Relaxed surfaces of Al2RhNi (Fm-3m)

Miller indices refer to the conventional cell with roughly a = 5.8 Å. A slab's termination, or an adsorbate's site, needn't be the most stable one. Unless it was free, the lattice is the bulk crystal's, which may come from another functional.

A (110) slab (14 Al, 7 Ni and 7 Rh atoms), relaxed in r2SCAN+rVV10:
28
Lattice="4.1383 0 0 0 5.8525 0 0 0 26.755" pbc="T T F"
Al 2.069 1.481 7.074
Al 2.069 4.371 7.074
Rh 0 0 7.255
Ni 0 2.926 7.315
Al 0 1.451 9.224
Al 0 4.402 9.224
Ni 2.069 0 9.28
Rh 2.069 2.926 9.293
Rh 0 0 11.311
Al 2.069 1.461 11.316
Ni 0 2.926 11.303
Al 2.069 4.391 11.316
Ni 2.069 0 13.378
Al 0 1.465 13.378
Rh 2.069 2.926 13.378
Al 0 4.388 13.378
Rh 0 0 15.444
Al 2.069 1.461 15.439
Al 2.069 4.391 15.439
Ni 0 2.926 15.452
Ni 2.069 0 17.475
Al 0 1.451 17.531
Rh 2.069 2.926 17.462
Al 0 4.402 17.531
Ni 0 2.926 19.44
Rh 0 0 19.5
Al 2.069 1.481 19.681
Al 2.069 4.371 19.681

A (331) slab (32 Al, 16 Ni and 16 Rh atoms), relaxed in r2SCAN+rVV10:
64
Lattice="8.2767 0 0 2.0692 9.0193 0 0 0 25.0812" pbc="T T F"
Ni 4.137 2.621 7.499
Al 2.074 1.348 7.576
Al 6.204 1.359 7.58
Rh 2.063 8.933 8.001
Rh 6.214 8.939 7.97
Al 4.146 7.521 8.072
Al 8.27 7.505 8.068
Al 4.136 4.772 8.667
Ni 2.061 6.196 8.656
Ni 6.215 6.203 8.662
Al 8.279 4.747 8.751
Rh 2.076 3.353 9.198
Rh 6.202 3.368 9.199
Al 8.275 1.938 9.402
Al 4.141 1.847 9.601
Ni 2.047 0.478 9.929
Ni 6.23 0.483 9.934
Al 2.071 8.071 10.229
Al 6.206 8.074 10.21
Rh 4.137 6.636 10.559
Rh 8.277 6.652 10.571
Al 2.072 5.222 10.84
Al 6.205 5.22 10.865
Ni 4.138 3.816 11.236
Ni 8.277 3.801 11.182
Al 2.063 2.381 11.499
Al 6.214 2.392 11.502
Rh 4.146 0.958 11.915
Rh 8.269 0.975 11.884
Al 4.132 8.541 12.207
Al 8.284 8.549 12.216
Ni 2.069 7.111 12.549
Ni 6.207 7.13 12.533
Al 4.145 5.7 12.874
Al 8.27 5.692 12.865
Rh 6.215 4.247 13.197
Rh 2.061 4.263 13.166
Al 4.144 2.841 13.583
Al 8.271 2.829 13.579
Ni 2.069 1.405 13.845
Ni 6.207 1.421 13.899
Al 0.002 0.002 14.216
Al 4.136 0 14.241
Rh 4.139 7.605 14.522
Rh 8.276 7.589 14.51
Al 2.071 6.167 14.872
Al 6.206 6.17 14.852
Ni 8.254 4.738 15.147
Ni 4.16 4.744 15.152
Al 2.067 3.374 15.48
Al 6.209 3.284 15.679
Rh 4.132 1.869 15.884
Rh 8.283 1.853 15.883
Al 6.205 0.475 16.33
Al 2.071 0.45 16.414
Ni 2.062 8.038 16.419
Ni 6.215 8.045 16.425
Al 4.131 6.72 17.01
Al 8.284 6.736 17.014
Rh 2.063 5.302 17.111
Rh 6.213 5.308 17.081
Al 4.134 3.874 17.505
Al 8.28 3.863 17.501
Ni 2.07 2.601 17.582

A (111) slab (20 Al, 10 Ni and 10 Rh atoms), relaxed in r2SCAN+rVV10:
40
Lattice="4.1383 0 0 0 7.1678 0 0 0 31.2347" pbc="T T F"
Ni 0 2.399 7.54
Al 2.069 1.169 7.957
Al 0 4.788 8.036
Rh 0 0.011 8.916
Rh 2.069 3.585 8.898
Al 2.069 5.977 9.574
Al 0 2.397 9.788
Ni 2.069 1.178 10.604
Ni 0 4.803 10.563
Al 0 0.001 11.39
Al 2.069 3.589 11.374
Rh 2.069 5.968 12.204
Rh 0 2.399 12.257
Al 2.069 1.188 13.093
Al 0 4.789 13.09
Ni 0 -0.001 13.908
Ni 2.069 3.584 13.909
Al 0 2.391 14.79
Al 2.069 5.972 14.761
Rh 2.069 1.195 15.617
Rh 0 4.779 15.617
Al 0 7.166 16.445
Al 2.069 3.585 16.474
Ni 0 2.39 17.326
Ni 2.069 5.973 17.326
Al 2.069 1.201 18.141
Al 0 4.769 18.145
Rh 2.069 3.589 19.03
Rh 0 7.158 18.978
Al 0 2.388 19.845
Al 2.069 5.968 19.86
Ni 2.069 1.211 20.631
Ni 0 4.754 20.671
Al 0 7.16 21.447
Al 2.069 3.58 21.66
Rh 0 2.378 22.319
Rh 2.069 5.973 22.337
Al 0 4.77 23.198
Al 2.069 1.22 23.277
Ni 0 7.158 23.695

A (211) slab (18 Al, 9 Ni and 9 Rh atoms), relaxed in r2SCAN+rVV10:
36
Lattice="4.1383 0 0 0 10.1368 0 0 0 23.8971" pbc="T T F"
Al 2.069 0.938 7.23
Al 2.069 6.026 7.212
Rh 2.069 3.522 7.297
Ni 2.069 8.576 7.399
Al 0 2.639 8.235
Al 0 7.675 8.186
Rh 0 0.074 8.357
Ni 0 5.188 8.4
Ni 2.069 1.74 9.569
Al 2.069 4.272 9.561
Rh 2.069 6.829 9.595
Al 2.069 9.354 9.587
Al 0 0.865 10.721
Rh 0 3.386 10.748
Al 0 5.936 10.742
Ni 0 8.451 10.762
Rh 2.069 0 11.949
Al 2.069 2.535 11.931
Ni 2.069 5.068 11.949
Al 2.069 7.602 11.966
Ni 0 1.686 13.136
Rh 0 6.751 13.149
Al 0 4.201 13.155
Al 0 9.272 13.176
Al 2.069 0.782 14.31
Rh 2.069 3.308 14.302
Al 2.069 5.865 14.336
Ni 2.069 8.396 14.328
Ni 0 4.949 15.497
Rh 0 10.062 15.54
Al 0 2.462 15.711
Al 0 7.497 15.663
Ni 2.069 1.561 16.498
Rh 2.069 6.615 16.6
Al 2.069 4.111 16.686
Al 2.069 9.198 16.668
